Relaxed structures from a DFT study of N on W's site in free-standing monolayer WSi2N4

They can include metastable forms and reference structures, such as a clean host or a free molecule. Learned potentials proposed many of the starting structures, and made any amorphous part.

A slab (N145Si72W35, charge -2, net moment 1 μB), relaxed in r2SCAN+rVV10:
252
Lattice="17.354 0 0 -8.677 15.029 0 0 0 23" pbc="T T F"
N -5.752 13.332 7.934
N 1.453 0.812 8.016
N 4.338 0.829 8.008
N 7.231 0.833 8.008
N 10.125 0.834 8.009
N 13.021 0.833 8.018
N 15.912 0.825 8.027
N 0 3.326 8.037
N 2.888 3.334 8.017
N 5.782 3.337 8.01
N 8.676 3.339 8.009
N 11.571 3.337 8.012
N 14.465 3.335 8.02
N -1.442 5.837 8.014
N 1.446 5.837 8.016
N 4.337 5.84 8.013
N 7.23 5.842 8.009
N 10.124 5.842 8.008
N 13.018 5.84 8.011
N -2.886 8.34 8.005
N 0.003 8.343 8.006
N 2.891 8.343 8.008
N 5.784 8.346 8.008
N 8.677 8.347 8.006
N 11.572 8.345 8.007
N -4.324 10.839 7.995
N -1.438 10.846 8
N 1.445 10.848 8.002
N 4.332 10.846 7.999
N 7.23 10.852 8.007
N 10.126 10.851 8.007
N 5.77 13.347 7.971
N -2.88 13.351 7.998
N 0.003 13.355 8.004
N 2.887 13.354 8.001
N 8.673 13.355 7.999
Si 0.008 1.644 8.484
Si 2.891 1.659 8.534
Si 5.78 1.664 8.514
Si 8.678 1.667 8.514
Si 11.576 1.665 8.519
Si 14.469 1.661 8.542
Si -1.448 4.167 8.534
Si 1.448 4.169 8.536
Si 4.334 4.169 8.52
Si 7.229 4.172 8.514
Si 10.125 4.172 8.515
Si 13.019 4.169 8.521
Si -2.889 6.673 8.516
Si 0.001 6.675 8.519
Si 2.891 6.676 8.518
Si 5.784 6.679 8.515
Si 8.677 6.68 8.513
Si 11.571 6.677 8.514
Si -4.333 9.177 8.51
Si -1.442 9.179 8.51
Si 1.447 9.181 8.512
Si 4.338 9.184 8.512
Si 7.231 9.189 8.513
Si 10.124 9.187 8.512
Si -5.773 11.682 8.5
Si -2.885 11.681 8.503
Si 0.003 11.685 8.508
Si 2.892 11.686 8.507
Si 5.78 11.692 8.509
Si 8.676 11.696 8.522
Si -7.21 14.152 8.5
Si -4.337 14.178 8.499
Si -1.443 14.189 8.51
Si 1.449 14.19 8.512
Si 4.344 14.184 8.515
Si 7.221 14.172 8.565
N 5.779 1.673 10.242
N 8.675 1.671 10.242
N 11.566 1.67 10.246
N 4.334 4.175 10.249
N 7.228 4.175 10.243
N 10.122 4.176 10.244
N 13.016 4.176 10.249
N -2.89 6.682 10.245
N 0.001 6.69 10.248
N 2.893 6.686 10.247
N 5.783 6.68 10.244
N 8.676 6.68 10.242
N 11.569 6.678 10.243
N -4.33 9.175 10.239
N -1.442 9.183 10.24
N 1.445 9.185 10.242
N 4.335 9.183 10.241
N 7.23 9.186 10.24
N 10.123 9.183 10.239
N -5.75 11.659 10.233
N -2.877 11.68 10.233
N 0.002 11.687 10.238
N 2.882 11.684 10.237
N 5.764 11.679 10.236
N 8.676 11.711 10.243
N -7.068 14.044 10.177
N 7.14 14.148 10.244
N -4.317 14.182 10.231
N -1.442 14.193 10.239
N 1.441 14.193 10.241
N 4.316 14.187 10.241
N 0.041 1.693 10.26
N 2.883 1.671 10.251
N 14.475 1.674 10.262
N -1.443 4.187 10.259
N 1.448 4.203 10.262
N 0.495 0.659 11.051
W 5.785 -0.001 11.486
W 8.675 0 11.492
W 11.564 -0.001 11.494
W -1.457 2.532 11.536
W 4.324 2.498 11.494
W 7.226 2.505 11.493
W 10.121 2.505 11.495
W 13.017 2.499 11.499
W 1.41 2.551 11.529
W -2.893 5.019 11.501
W 0 5.034 11.511
W 2.896 5.023 11.505
W 5.782 5.01 11.496
W 8.675 5.011 11.494
W 11.568 5.01 11.496
W -4.338 7.514 11.494
W -1.446 7.521 11.499
W 1.447 7.523 11.5
W 4.34 7.52 11.496
W 7.231 7.519 11.492
W 10.122 7.518 11.492
W -5.778 10.01 11.488
W -2.886 10.016 11.492
W 0.001 10.021 11.495
W 2.889 10.021 11.494
W 5.784 10.022 11.491
W 8.676 10.038 11.487
W -7.197 12.538 11.474
W -4.318 12.513 11.485
W -1.442 12.522 11.49
W 1.443 12.523 11.493
W 4.324 12.519 11.492
W 7.203 12.571 11.487
W -5.808 14.98 11.479
W 5.798 15.005 11.498
N 2.867 1.637 12.733
N 5.778 1.67 12.741
N 8.673 1.671 12.744
N 11.562 1.67 12.747
N 4.338 4.172 12.748
N 7.229 4.175 12.745
N 10.12 4.177 12.746
N 13.012 4.178 12.748
N 5.785 6.682 12.746
N 8.676 6.682 12.744
N 11.567 6.681 12.745
N -4.334 9.18 12.744
N -1.444 9.188 12.749
N 4.337 9.187 12.745
N 7.232 9.19 12.74
N 10.122 9.188 12.738
N -5.76 11.671 12.735
N -2.881 11.684 12.744
N 0 11.689 12.747
N 2.883 11.686 12.749
N 5.767 11.681 12.741
N 8.678 11.72 12.719
N -7.099 14.113 12.732
N -4.325 14.186 12.729
N -1.446 14.194 12.741
N 1.44 14.194 12.746
N 4.315 14.187 12.747
N 7.149 14.155 12.724
N 14.46 1.668 12.752
N -0.035 1.899 12.818
N -1.458 4.217 12.767
N 1.452 4.216 12.771
N -2.895 6.688 12.751
N 0 6.699 12.759
N 2.896 6.692 12.752
N 1.446 9.19 12.75
Si 8.676 11.714 14.443
Si -7.228 14.192 14.41
Si 7.228 14.199 14.409
Si -0.007 1.686 14.479
Si 2.873 1.658 14.461
Si 5.775 1.667 14.47
Si 8.675 1.67 14.474
Si 11.573 1.668 14.475
Si 14.47 1.665 14.477
Si -1.438 4.181 14.505
Si 1.435 4.181 14.508
Si 4.332 4.172 14.477
Si 7.228 4.175 14.475
Si 10.124 4.176 14.475
Si 13.02 4.174 14.478
Si -2.892 6.685 14.481
Si 0 6.689 14.491
Si 2.892 6.687 14.482
Si 5.784 6.684 14.475
Si 8.676 6.686 14.473
Si 11.569 6.684 14.474
Si -4.34 9.19 14.474
Si -1.447 9.19 14.481
Si 1.447 9.192 14.481
Si 4.34 9.194 14.475
Si 7.233 9.198 14.468
Si 10.121 9.197 14.467
Si -5.783 11.701 14.468
Si -2.894 11.692 14.475
Si -0.001 11.693 14.478
Si 2.893 11.694 14.479
Si 5.784 11.705 14.47
Si -4.35 14.188 14.466
Si -1.45 14.195 14.47
Si 1.446 14.195 14.475
Si 4.344 14.191 14.475
N 8.678 13.371 14.948
N 1.44 0.83 14.968
N 4.334 0.833 14.967
N 7.227 0.837 14.975
N 10.119 0.837 14.979
N 13.012 0.836 14.981
N 15.905 0.833 14.981
N 2.89 3.336 14.977
N 5.783 3.339 14.978
N 8.675 3.342 14.978
N 11.568 3.342 14.98
N 14.461 3.344 14.988
N 4.339 5.846 14.98
N 7.231 5.847 14.978
N 10.122 5.848 14.978
N 13.014 5.849 14.981
N -1.448 5.862 14.997
N 1.449 5.862 14.997
N -2.893 8.356 14.983
N 0 8.361 14.99
N 2.894 8.357 14.984
N 5.787 8.354 14.976
N 8.677 8.355 14.974
N 11.567 8.354 14.975
N -4.336 10.855 14.978
N -1.446 10.859 14.983
N 1.444 10.859 14.985
N 4.336 10.857 14.983
N 7.234 10.863 14.964
N 10.121 10.863 14.962
N -5.773 13.354 15.005
N -2.892 13.361 14.972
N -0.003 13.363 14.979
N 2.885 13.361 14.985
N 5.776 13.359 15.001
N 0 3.373 15.066

A slab (N145Si72W35, charge -2, net moment 1 μB), relaxed in r2SCAN+rVV10:
252
Lattice="17.354 0 0 -8.677 15.029 0 0 0 23" pbc="T T F"
N 4.34 0.831 8.014
N 7.233 0.834 8.013
N 10.126 0.833 8.016
N 13.019 0.828 8.022
N 15.907 0.813 8.047
N 2.892 3.336 8.016
N 5.785 3.338 8.016
N 8.678 3.338 8.015
N 11.571 3.336 8.014
N 14.463 3.331 8.022
N -1.444 5.838 8.005
N 1.44 5.836 8.005
N 4.337 5.843 8.012
N 7.231 5.843 8.015
N 10.124 5.843 8.015
N 13.016 5.842 8.014
N -2.891 8.348 8.01
N -0.003 8.348 8.008
N 2.886 8.344 8.009
N 5.782 8.347 8.014
N 8.677 8.348 8.016
N 11.57 8.348 8.015
N 4.326 10.842 8.005
N -4.334 10.85 8.01
N -1.445 10.853 8.009
N 1.441 10.851 8.008
N 7.228 10.85 8.018
N 10.124 10.852 8.018
N -5.774 13.35 7.981
N 5.76 13.336 7.958
N -2.887 13.357 8.01
N 0.001 13.358 8.013
N 2.887 13.354 8.015
N 8.676 13.351 8.017
N 1.442 0.826 8.058
N -0.003 3.29 8.1
Si 2.891 1.659 8.533
Si 5.781 1.664 8.521
Si 8.678 1.667 8.519
Si 11.576 1.663 8.52
Si 14.469 1.654 8.539
Si -1.449 4.166 8.522
Si 1.448 4.163 8.528
Si 4.337 4.171 8.522
Si 7.23 4.173 8.52
Si 10.125 4.173 8.519
Si 13.017 4.17 8.52
Si -2.891 6.679 8.514
Si 0 6.678 8.513
Si 2.888 6.675 8.513
Si 5.783 6.679 8.52
Si 8.677 6.682 8.52
Si 11.569 6.681 8.52
Si -4.339 9.188 8.518
Si -1.448 9.186 8.515
Si 1.443 9.183 8.515
Si 4.334 9.18 8.517
Si 7.23 9.189 8.523
Si 10.122 9.191 8.523
Si -5.784 11.697 8.52
Si -2.894 11.69 8.517
Si -0.002 11.689 8.516
Si 2.89 11.684 8.515
Si 5.776 11.686 8.513
Si 8.677 11.696 8.535
Si -4.347 14.184 8.521
Si -1.448 14.191 8.519
Si 1.447 14.191 8.521
Si 4.346 14.178 8.518
Si -0.007 1.601 8.597
Si -7.228 14.171 8.588
Si 7.217 14.155 8.553
N 5.798 1.67 10.249
N 8.683 1.67 10.249
N 11.577 1.672 10.249
N -1.463 4.239 10.246
N 1.46 4.214 10.247
N 4.345 4.186 10.25
N 7.236 4.176 10.249
N 10.125 4.175 10.249
N 13.011 4.178 10.249
N -2.898 6.7 10.245
N 0 6.7 10.244
N 2.893 6.691 10.244
N 5.786 6.681 10.249
N 8.678 6.681 10.249
N 11.568 6.683 10.249
N -4.338 9.19 10.248
N -1.446 9.191 10.246
N 1.442 9.188 10.245
N 4.332 9.18 10.247
N -5.774 11.689 10.248
N -2.885 11.689 10.246
N -0.001 11.69 10.246
N 2.881 11.683 10.245
N 5.757 11.667 10.244
N 7.096 14.093 10.221
N -4.326 14.192 10.248
N -1.44 14.194 10.248
N 1.447 14.194 10.25
N 2.92 1.677 10.252
N 14.483 1.662 10.262
N 7.23 9.183 10.25
N 10.123 9.187 10.25
N 8.677 11.703 10.256
N -7.171 14.166 10.258
N 4.329 14.185 10.254
N 0.006 1.684 10.379
W 2.874 0.003 11.5
W 8.68 0 11.5
W 11.574 0.001 11.5
N 16.88 0.809 11.5
W 4.355 2.506 11.5
W 7.238 2.506 11.5
W 10.129 2.505 11.5
W 13.025 2.501 11.5
W -1.453 2.623 11.5
W 1.516 2.561 11.5
W -2.911 5.044 11.5
W 0 5.046 11.5
W 2.898 5.033 11.5
W 5.79 5.013 11.5
W 8.679 5.011 11.5
W 11.568 5.013 11.5
W -4.344 7.528 11.5
W -1.448 7.53 11.5
W 1.447 7.527 11.5
W 4.338 7.518 11.5
W 7.232 7.518 11.5
W 10.122 7.52 11.5
W -5.787 10.029 11.5
W -2.892 10.025 11.5
W -0.002 10.024 11.5
W 2.887 10.019 11.5
W 5.778 10.014 11.5
W 8.678 10.033 11.5
W -4.333 12.526 11.5
W -1.444 12.525 11.5
W 1.444 12.523 11.5
W 4.324 12.513 11.5
W 7.211 12.529 11.5
W -7.223 12.575 11.5
W -2.889 15.027 11.5
W 5.828 14.973 11.5
N 0.006 1.684 12.622
N 2.92 1.677 12.749
N 14.483 1.662 12.737
N 8.677 11.703 12.744
N -7.171 14.166 12.742
N 4.329 14.185 12.746
N 5.798 1.67 12.752
N 8.683 1.67 12.751
N 11.577 1.672 12.75
N -1.463 4.239 12.754
N 1.46 4.214 12.753
N 4.345 4.186 12.751
N 7.236 4.176 12.751
N 10.125 4.175 12.751
N 13.011 4.178 12.751
N -2.898 6.699 12.756
N 0 6.7 12.757
N 2.893 6.691 12.756
N 5.786 6.681 12.752
N 8.678 6.68 12.751
N 11.568 6.683 12.752
N -4.338 9.19 12.753
N -1.446 9.191 12.755
N 1.443 9.188 12.755
N 4.332 9.18 12.754
N 7.23 9.183 12.75
N 10.123 9.187 12.75
N -5.774 11.689 12.753
N -2.885 11.689 12.754
N -0.001 11.69 12.754
N 2.881 11.683 12.755
N 5.757 11.667 12.756
N 7.096 14.093 12.779
N -4.326 14.192 12.752
N -1.44 14.194 12.753
N 1.447 14.194 12.75
Si -0.007 1.601 14.404
Si -7.228 14.171 14.413
Si 7.218 14.155 14.447
Si 2.891 1.659 14.468
Si 5.781 1.664 14.479
Si 8.678 1.667 14.481
Si 11.576 1.663 14.479
Si 14.469 1.654 14.461
Si -1.449 4.166 14.478
Si 1.448 4.163 14.473
Si 4.337 4.171 14.478
Si 7.23 4.173 14.48
Si 10.125 4.173 14.481
Si 13.017 4.17 14.48
Si -2.891 6.679 14.487
Si 0 6.678 14.488
Si 2.888 6.675 14.487
Si 5.783 6.679 14.481
Si 8.677 6.682 14.48
Si 11.569 6.682 14.481
Si -4.339 9.188 14.482
Si -1.447 9.186 14.486
Si 1.443 9.183 14.486
Si 4.334 9.18 14.483
Si 7.23 9.189 14.478
Si 10.122 9.191 14.478
Si -5.784 11.697 14.481
Si -2.894 11.69 14.484
Si -0.002 11.689 14.484
Si 2.89 11.684 14.485
Si 5.776 11.686 14.487
Si 8.677 11.696 14.466
Si -4.347 14.184 14.479
Si -1.448 14.191 14.481
Si 1.447 14.191 14.479
Si 4.346 14.178 14.482
N 1.442 0.826 14.943
N -0.003 3.29 14.9
N 4.34 0.831 14.987
N 7.234 0.834 14.987
N 10.126 0.833 14.984
N 13.019 0.828 14.977
N 15.907 0.813 14.953
N 2.892 3.336 14.985
N 5.785 3.338 14.985
N 8.678 3.338 14.985
N 11.571 3.336 14.986
N 14.463 3.331 14.978
N -1.444 5.838 14.995
N 1.44 5.836 14.996
N 4.337 5.843 14.988
N 7.231 5.843 14.985
N 10.124 5.843 14.985
N 13.016 5.842 14.986
N -2.891 8.348 14.991
N -0.003 8.348 14.992
N 2.886 8.344 14.992
N 5.782 8.347 14.986
N 8.677 8.348 14.985
N 11.57 8.348 14.986
N 4.327 10.842 14.995
N -4.334 10.85 14.991
N -1.445 10.853 14.991
N 1.441 10.851 14.992
N 7.228 10.85 14.983
N 10.124 10.852 14.983
N -5.774 13.35 15.02
N 5.76 13.336 15.042
N -2.887 13.357 14.99
N 0.001 13.358 14.987
N 2.887 13.354 14.984
N 8.676 13.351 14.984

A slab (N145Si72W35, charge -2, net moment 1 μB), relaxed in HSE06:
252
Lattice="17.3367 0 0 -8.6683 15.014 0 0 0 23" pbc="T T F"
N 1.463 0.845 7.958
N 4.337 0.834 8.031
N 7.223 0.834 8.027
N 10.112 0.832 8.022
N 13.003 0.829 8.021
N 15.893 0.824 8.016
N 2.891 3.339 8.031
N 5.78 3.337 8.027
N 8.669 3.336 8.023
N 11.558 3.334 8.021
N 14.448 3.331 8.023
N -1.446 5.829 8.026
N 1.441 5.828 8.033
N 4.334 5.838 8.027
N 7.223 5.839 8.023
N 10.112 5.838 8.021
N 13.001 5.836 8.02
N -2.894 8.339 8.021
N -0.006 8.334 8.022
N 2.882 8.334 8.022
N 5.776 8.341 8.022
N 8.666 8.343 8.021
N 11.555 8.342 8.02
N -4.343 10.847 8.026
N -1.454 10.841 8.022
N 1.433 10.837 8.018
N 4.321 10.834 8.013
N 7.22 10.847 8.022
N 10.109 10.847 8.023
N -2.901 13.348 8.033
N -0.01 13.343 8.022
N 2.874 13.339 8.013
N 5.753 13.331 7.97
N 8.66 13.352 8.015
N 0 3.319 8.058
N -5.794 13.354 8.058
Si 0.009 1.639 8.484
Si 2.894 1.671 8.543
Si 5.78 1.668 8.536
Si 8.671 1.667 8.53
Si 11.564 1.662 8.529
Si 14.453 1.657 8.543
Si -1.451 4.159 8.547
Si 4.335 4.171 8.536
Si 7.225 4.172 8.531
Si 10.116 4.169 8.528
Si 13.006 4.164 8.529
Si -2.891 6.668 8.528
Si -0.004 6.665 8.533
Si 2.886 6.668 8.533
Si 5.779 6.676 8.53
Si 8.669 6.677 8.528
Si 11.558 6.673 8.527
Si -4.339 9.177 8.528
Si -1.45 9.172 8.528
Si 1.439 9.17 8.527
Si 4.328 9.174 8.527
Si 7.221 9.184 8.529
Si 10.109 9.181 8.529
Si -5.791 11.678 8.547
Si -2.898 11.677 8.533
Si -0.007 11.675 8.527
Si 2.882 11.673 8.522
Si 5.767 11.682 8.524
Si 8.662 11.689 8.544
Si -7.244 14.202 8.484
Si -1.45 14.179 8.533
Si 1.441 14.175 8.527
Si 4.332 14.168 8.524
Si 1.447 4.162 8.554
Si -4.341 14.186 8.554
Si 7.191 14.161 8.571
N 0.123 1.511 10.246
N 5.759 11.666 10.249
N 7.132 14.127 10.241
N 4.314 14.169 10.249
N -7.298 14.364 10.246
N 2.902 1.676 10.267
N 5.781 1.671 10.264
N 8.67 1.669 10.258
N 11.559 1.666 10.255
N 14.468 1.658 10.258
N -1.43 4.156 10.267
N 1.45 4.166 10.277
N 4.338 4.171 10.264
N 7.227 4.172 10.259
N 10.116 4.172 10.255
N 13.01 4.169 10.255
N -2.887 6.671 10.255
N 0 6.671 10.26
N 2.889 6.671 10.26
N 5.781 6.674 10.258
N 8.671 6.675 10.256
N 11.56 6.674 10.255
N -4.334 9.179 10.255
N -1.447 9.174 10.257
N 1.439 9.171 10.256
N 4.328 9.17 10.255
N 7.223 9.178 10.255
N 10.115 9.183 10.255
N -5.784 11.697 10.267
N -2.891 11.678 10.26
N -0.006 11.675 10.256
N 2.875 11.669 10.251
N 8.67 11.702 10.259
N -4.335 14.187 10.277
N -1.446 14.18 10.26
N 1.437 14.177 10.255
N 0.631 0.363 10.927
W 5.783 0.004 11.507
W 8.67 0 11.5
W -1.414 2.473 11.522
W 1.433 2.502 11.543
W 4.336 2.504 11.507
W 7.228 2.505 11.503
W 10.119 2.502 11.498
W 13.018 2.493 11.495
W -2.881 4.998 11.499
W 0.003 5.004 11.509
W 2.895 5.006 11.507
W 5.783 5.007 11.503
W 8.673 5.007 11.499
W 11.564 5.003 11.497
W -4.333 7.508 11.497
W -1.445 7.505 11.501
W 1.444 7.506 11.502
W 4.335 7.508 11.5
W 7.227 7.512 11.498
W 10.115 7.513 11.497
W -5.781 10.02 11.499
W -2.891 10.01 11.501
W -0.003 10.008 11.5
W 2.884 10.007 11.498
W 5.775 10.011 11.496
W 8.668 10.028 11.495
W -4.333 12.515 11.509
W -1.446 12.511 11.502
W 1.44 12.508 11.498
W 4.321 12.504 11.495
W 7.21 12.544 11.498
W -7.233 12.553 11.522
W -5.785 15.004 11.543
W 2.889 15.01 11.496
W 5.8 14.987 11.498
N 5.784 1.673 12.749
N 8.673 1.67 12.742
N 11.562 1.667 12.737
N 14.462 1.656 12.737
N -1.443 4.176 12.749
N 4.341 4.173 12.749
N 7.229 4.174 12.744
N 10.118 4.172 12.74
N 13.008 4.168 12.738
N -2.889 6.672 12.741
N 0 6.676 12.746
N 2.892 6.677 12.745
N 5.782 6.676 12.742
N 8.672 6.677 12.74
N 11.56 6.674 12.739
N -4.335 9.176 12.741
N -1.446 9.174 12.743
N 1.441 9.174 12.744
N 4.331 9.174 12.741
N 7.225 9.179 12.737
N 10.113 9.182 12.738
N -5.774 11.676 12.749
N -2.886 11.676 12.747
N -0.003 11.675 12.744
N 2.878 11.671 12.743
N 5.761 11.668 12.739
N 8.666 11.697 12.737
N 7.152 14.138 12.721
N -1.44 14.18 12.745
N 1.442 14.178 12.741
N 4.317 14.17 12.739
N 2.883 1.665 12.762
N 0.02 1.829 12.784
N 1.453 4.189 12.754
N -7.075 14.116 12.784
N -4.314 14.178 12.754
Si 0.008 1.675 14.448
Si -7.214 14.183 14.449
Si 7.23 14.183 14.4
Si 2.879 1.662 14.498
Si 5.779 1.668 14.479
Si 8.675 1.668 14.472
Si 11.57 1.664 14.465
Si 14.467 1.657 14.462
Si -1.431 4.164 14.484
Si 1.435 4.169 14.494
Si 4.334 4.171 14.479
Si 7.227 4.173 14.474
Si 10.12 4.17 14.47
Si 13.013 4.164 14.467
Si -2.887 6.671 14.471
Si 0 6.673 14.478
Si 2.89 6.676 14.475
Si 5.782 6.679 14.472
Si 8.672 6.68 14.47
Si 11.561 6.675 14.469
Si -4.335 9.178 14.471
Si -1.445 9.175 14.474
Si 1.445 9.177 14.474
Si 4.336 9.182 14.471
Si 7.226 9.189 14.466
Si 10.113 9.188 14.467
Si -5.778 11.693 14.485
Si -2.89 11.678 14.478
Si 0.002 11.677 14.474
Si 2.893 11.679 14.473
Si 5.78 11.693 14.466
Si 8.668 11.701 14.462
Si -4.341 14.173 14.494
Si -1.442 14.179 14.475
Si 1.452 14.178 14.471
Si 4.348 14.174 14.466
N 1.451 0.838 15.002
N 4.341 0.836 14.985
N 7.229 0.835 14.978
N 10.118 0.834 14.973
N 13.007 0.833 14.969
N 15.9 0.833 14.967
N 2.894 3.342 14.985
N 5.784 3.339 14.98
N 8.673 3.338 14.975
N 11.562 3.336 14.971
N 14.451 3.334 14.974
N 0.004 3.359 15.042
N -1.445 5.844 14.98
N 1.449 5.848 14.982
N 4.338 5.843 14.978
N 7.227 5.842 14.975
N 10.115 5.84 14.973
N 13.003 5.838 14.972
N -2.89 8.341 14.975
N 0 8.344 14.979
N 2.891 8.344 14.977
N 5.782 8.346 14.973
N 8.67 8.346 14.972
N 11.557 8.343 14.972
N -4.329 10.841 14.981
N -1.442 10.842 14.979
N 1.444 10.843 14.979
N 4.332 10.843 14.978
N 7.225 10.849 14.969
N 10.113 10.849 14.974
N -5.758 13.339 15.042
N -2.88 13.345 14.982
N 0.003 13.346 14.977
N 2.888 13.344 14.978
N 5.776 13.344 14.997
N 8.671 13.354 14.967

A slab (N145Si72W35, charge -2, net moment 1 μB), relaxed in HSE06:
252
Lattice="17.3367 0 0 -8.6683 15.014 0 0 0 23" pbc="T T F"
N -5.742 13.316 7.936
N 1.451 0.808 8.031
N 4.334 0.827 8.019
N 7.224 0.832 8.02
N 10.115 0.832 8.022
N 13.009 0.832 8.032
N 15.897 0.823 8.044
N 2.885 3.33 8.029
N 5.776 3.333 8.022
N 8.668 3.335 8.021
N 11.56 3.333 8.025
N 14.451 3.33 8.035
N -1.44 5.83 8.027
N 1.445 5.831 8.028
N 4.333 5.834 8.025
N 7.223 5.836 8.021
N 10.114 5.836 8.021
N 13.005 5.833 8.024
N -2.882 8.331 8.017
N 0.004 8.334 8.018
N 2.889 8.334 8.02
N 5.778 8.337 8.02
N 8.669 8.338 8.018
N 11.561 8.336 8.019
N -4.319 10.826 8.007
N -1.436 10.834 8.012
N 1.445 10.837 8.014
N 4.328 10.834 8.012
N 7.223 10.84 8.02
N 10.116 10.84 8.02
N -2.875 13.336 8.01
N 0.004 13.342 8.016
N 2.885 13.341 8.014
N 5.764 13.333 7.983
N 8.664 13.34 8.011
N 0.001 3.321 8.054
Si 0.01 1.64 8.505
Si 2.888 1.655 8.546
Si 5.774 1.662 8.526
Si 8.67 1.665 8.526
Si 11.565 1.662 8.532
Si -1.446 4.162 8.548
Si 1.447 4.164 8.55
Si 4.33 4.164 8.532
Si 7.221 4.168 8.527
Si 10.115 4.167 8.528
Si 13.007 4.164 8.535
Si -2.885 6.666 8.529
Si 0.002 6.668 8.532
Si 2.889 6.669 8.531
Si 5.778 6.671 8.528
Si 8.668 6.673 8.525
Si 11.56 6.67 8.527
Si -4.328 9.167 8.522
Si -1.44 9.169 8.523
Si 1.446 9.171 8.525
Si 4.334 9.174 8.525
Si 7.224 9.179 8.526
Si 10.114 9.177 8.525
Si -5.765 11.671 8.511
Si -2.882 11.669 8.515
Si 0.004 11.673 8.521
Si 2.89 11.674 8.52
Si 5.774 11.68 8.521
Si 8.668 11.684 8.535
Si -7.2 14.133 8.512
Si -4.333 14.162 8.508
Si -1.441 14.175 8.522
Si 1.449 14.176 8.525
Si 4.34 14.169 8.528
Si 14.456 1.658 8.558
Si 7.214 14.156 8.578
N -5.74 11.642 10.244
N -2.873 11.667 10.244
N 2.879 11.672 10.249
N 5.756 11.666 10.249
N -7.045 14.009 10.18
N -4.312 14.166 10.241
N 0.042 1.694 10.281
N 2.881 1.67 10.261
N 5.773 1.671 10.253
N 8.666 1.669 10.254
N 11.554 1.668 10.258
N 14.462 1.671 10.278
N -1.443 4.186 10.272
N 1.447 4.202 10.274
N 4.33 4.17 10.261
N 7.221 4.171 10.255
N 10.111 4.171 10.256
N 13.003 4.172 10.262
N -2.888 6.676 10.257
N 0.001 6.684 10.26
N 2.89 6.679 10.26
N 5.778 6.672 10.256
N 8.667 6.672 10.254
N 11.557 6.67 10.255
N -4.325 9.165 10.251
N -1.44 9.174 10.252
N 1.444 9.176 10.254
N 4.33 9.173 10.254
N 7.223 9.175 10.252
N 10.113 9.172 10.251
N 0.002 11.675 10.25
N 8.668 11.699 10.256
N 7.125 14.13 10.256
N -1.44 14.178 10.25
N 1.439 14.179 10.253
N 4.31 14.172 10.254
N 0.516 0.676 11.065
W 5.779 -0.001 11.489
W 8.666 0 11.496
W 11.551 -0.001 11.499
W -1.456 2.537 11.543
W 4.32 2.495 11.497
W 7.218 2.502 11.497
W 10.11 2.503 11.499
W 13.003 2.497 11.504
W 1.41 2.553 11.532
W -2.892 5.015 11.506
W 0 5.032 11.516
W 2.894 5.018 11.509
W 5.777 5.004 11.5
W 8.666 5.005 11.498
W 11.556 5.004 11.5
W -4.333 7.506 11.498
W -1.445 7.514 11.503
W 1.446 7.516 11.504
W 4.335 7.511 11.5
W 7.224 7.511 11.496
W 10.111 7.509 11.496
W -5.771 9.997 11.491
W -2.883 10.006 11.495
W 0.001 10.011 11.498
W 2.886 10.011 11.498
W 5.778 10.01 11.494
W 8.667 10.026 11.49
W -7.184 12.521 11.474
W -4.312 12.499 11.487
W -1.44 12.509 11.494
W 1.441 12.51 11.497
W 4.318 12.506 11.496
W 7.191 12.555 11.491
W -5.805 14.963 11.476
W 5.788 14.987 11.503
N 2.866 1.632 12.726
N 5.772 1.667 12.735
N 8.664 1.669 12.739
N 11.55 1.668 12.742
N 14.446 1.666 12.747
N 4.335 4.167 12.743
N 7.221 4.17 12.74
N 10.11 4.172 12.741
N 12.998 4.174 12.744
N -2.892 6.682 12.746
N 2.894 6.686 12.748
N 5.78 6.675 12.741
N 8.667 6.674 12.739
N 11.555 6.674 12.74
N -4.329 9.17 12.739
N -1.442 9.179 12.745
N 1.444 9.181 12.746
N 4.333 9.177 12.741
N 7.225 9.179 12.735
N 10.111 9.177 12.733
N -5.751 11.656 12.728
N -2.878 11.672 12.739
N 0 11.678 12.742
N 2.879 11.674 12.744
N 5.76 11.668 12.737
N 8.671 11.708 12.712
N -7.084 14.089 12.726
N 7.132 14.135 12.722
N -4.323 14.171 12.721
N -1.445 14.18 12.735
N 1.437 14.179 12.741
N 4.309 14.171 12.743
N -0.043 1.906 12.815
N -1.457 4.217 12.764
N 1.45 4.215 12.768
N 0 6.694 12.755
Si 8.668 11.702 14.436
Si -7.22 14.175 14.402
Si 7.218 14.183 14.406
Si -0.009 1.687 14.473
Si 2.869 1.655 14.452
Si 5.768 1.665 14.464
Si 8.665 1.668 14.468
Si 11.56 1.666 14.47
Si 14.456 1.662 14.472
Si -1.436 4.177 14.5
Si 1.433 4.177 14.503
Si 4.327 4.166 14.472
Si 7.22 4.17 14.47
Si 10.113 4.171 14.47
Si 13.006 4.17 14.473
Si -2.89 6.679 14.476
Si 0 6.683 14.487
Si 2.889 6.68 14.478
Si 5.778 6.677 14.47
Si 8.667 6.679 14.468
Si 11.557 6.677 14.469
Si -4.336 9.181 14.468
Si -1.446 9.181 14.475
Si 1.446 9.182 14.476
Si 4.336 9.184 14.47
Si 7.225 9.188 14.463
Si 10.111 9.187 14.461
Si -5.778 11.689 14.461
Si -2.891 11.68 14.468
Si -0.001 11.682 14.472
Si 2.89 11.682 14.474
Si 5.778 11.693 14.465
Si -4.347 14.173 14.457
Si -1.449 14.181 14.464
Si 1.444 14.181 14.47
Si 4.339 14.176 14.471
N 8.669 13.357 14.942
N 1.436 0.828 14.957
N 4.328 0.832 14.961
N 7.219 0.836 14.969
N 10.109 0.836 14.974
N 12.998 0.835 14.976
N 15.888 0.831 14.977
N 2.887 3.331 14.971
N 5.777 3.335 14.973
N 8.666 3.338 14.974
N 11.556 3.338 14.976
N 14.446 3.34 14.983
N 4.334 5.84 14.976
N 7.223 5.84 14.973
N 10.111 5.841 14.974
N 13.001 5.843 14.976
N -1.447 5.856 14.993
N 1.447 5.856 14.994
N -2.891 8.348 14.978
N 2.891 8.349 14.979
N 5.781 8.345 14.971
N 8.668 8.346 14.97
N 11.555 8.346 14.97
N 0 8.353 14.985
N -4.332 10.843 14.972
N -1.445 10.848 14.978
N 1.442 10.848 14.98
N 4.331 10.846 14.978
N 7.227 10.852 14.959
N 10.11 10.852 14.956
N -5.767 13.339 15
N -2.89 13.348 14.965
N -0.004 13.349 14.974
N 2.882 13.347 14.981
N 5.768 13.344 14.999
N 0 3.371 15.064
